Relaxed structures: P-4m2 Ga2AsP(100) [zincblende (110)] on Fddd SrN6(001)

5 cells of Ga2AsP(100) on 3 of SrN6(001), with [011] along [110]; the film is strained by +1.4% and −3.9% in the plane and +1.2% along its normal. The learned potential PET-MAD placed the film on the substrate, for up to three pairs of terminations. DFT then relaxed up to 6 Å on each side of the interface, with the rest of the substrate held and the rest of the film rigid, and the same atoms of each slab alone.

The strained slab of P-4m2 Ga2AsP(100) [zincblende (110)] alone (30 As, 60 Ga and 30 P atoms), relaxed in r2SCAN+rVV10:
120
Lattice="3.0525 5.7837 0 -15.2623 5.7837 0 0 0 35.84" pbc="T T F"
As 0.256 1.091 6.797
As -1.576 4.562 6.798
As -8.291 5.719 6.798
As -3.407 8.032 6.798
As -10.122 9.189 6.797
Ga -1.698 2.292 7.544
Ga -8.414 3.449 7.545
Ga -3.529 5.762 7.545
Ga -10.245 6.919 7.544
Ga -12.076 10.389 7.544
Ga -5.354 2.712 8.958
Ga -0.47 5.025 8.958
Ga -7.186 6.182 8.958
Ga -13.901 7.339 8.958
Ga -9.017 9.652 8.958
P -3.256 1.573 9.112
P 1.628 3.887 9.112
P -5.088 5.043 9.112
P -11.803 6.2 9.112
P -6.919 8.514 9.112
As 0.125 1.012 11.016
As -1.707 4.482 11.016
As -8.423 5.639 11.016
As -3.539 7.953 11.016
As -10.254 9.11 11.016
Ga -2.057 2.107 11.086
Ga -3.888 5.577 11.086
Ga -10.604 6.734 11.086
Ga -5.72 9.048 11.086
Ga -12.435 10.204 11.086
P -3.262 1.573 13.031
Ga -5.35 2.722 13.033
P 1.622 3.887 13.031
P -5.093 5.043 13.031
Ga -0.466 5.036 13.033
P -11.809 6.2 13.031
Ga -7.182 6.192 13.033
Ga -13.897 7.349 13.033
P -6.925 8.514 13.031
Ga -9.013 9.663 13.033
As 0.099 0.988 15.012
Ga -2.07 2.09 15.01
As -1.733 4.459 15.012
As -8.448 5.615 15.012
Ga -3.901 5.56 15.01
Ga -10.617 6.717 15.01
As -3.564 7.929 15.012
Ga -5.733 9.03 15.01
As -10.28 9.085 15.012
Ga -12.448 10.187 15.01
P -3.262 1.573 16.989
Ga -5.35 2.722 16.991
P 1.622 3.887 16.989
P -5.093 5.043 16.989
Ga -0.466 5.036 16.991
P -11.809 6.2 16.989
Ga -7.182 6.192 16.991
Ga -13.897 7.349 16.991
P -6.925 8.514 16.989
Ga -9.013 9.663 16.991
As 0.099 0.988 18.97
Ga -2.07 2.09 18.968
As -1.733 4.459 18.97
As -8.448 5.615 18.97
Ga -3.901 5.56 18.968
Ga -10.617 6.717 18.968
As -3.564 7.929 18.97
Ga -5.733 9.03 18.968
As -10.28 9.085 18.97
Ga -12.448 10.187 18.968
P -3.262 1.573 20.947
Ga -5.35 2.722 20.949
P 1.622 3.887 20.947
P -5.093 5.043 20.947
Ga -0.466 5.036 20.949
P -11.809 6.2 20.947
Ga -7.182 6.192 20.949
Ga -13.897 7.349 20.949
P -6.925 8.514 20.947
Ga -9.013 9.663 20.949
As 0.099 0.988 22.928
Ga -2.07 2.09 22.927
As -1.733 4.459 22.928
As -8.448 5.615 22.928
Ga -3.901 5.56 22.927
Ga -10.617 6.717 22.927
As -3.564 7.929 22.928
Ga -5.733 9.03 22.927
As -10.28 9.085 22.928
Ga -12.448 10.187 22.927
P -3.239 1.562 24.91
Ga -5.332 2.702 24.894
P 1.645 3.876 24.91
P -5.07 5.033 24.91
Ga -0.449 5.016 24.894
P -11.786 6.189 24.91
Ga -7.164 6.172 24.894
Ga -13.879 7.329 24.894
P -6.902 8.503 24.91
Ga -8.995 9.643 24.894
As 0.097 0.986 26.881
Ga -2.079 2.089 26.933
As -1.735 4.456 26.881
As -8.45 5.613 26.881
Ga -3.91 5.559 26.933
Ga -10.625 6.716 26.933
As -3.566 7.926 26.881
Ga -5.741 9.03 26.933
As -10.281 9.083 26.881
Ga -12.457 10.186 26.933
Ga -5.007 2.858 28.5
Ga -0.123 5.171 28.5
Ga -6.838 6.328 28.5
Ga -13.553 7.485 28.5
Ga -8.67 9.798 28.5
P -3.087 1.643 29.036
P 1.797 3.956 29.036
P -4.918 5.113 29.036
P -11.634 6.27 29.036
P -6.75 8.583 29.036
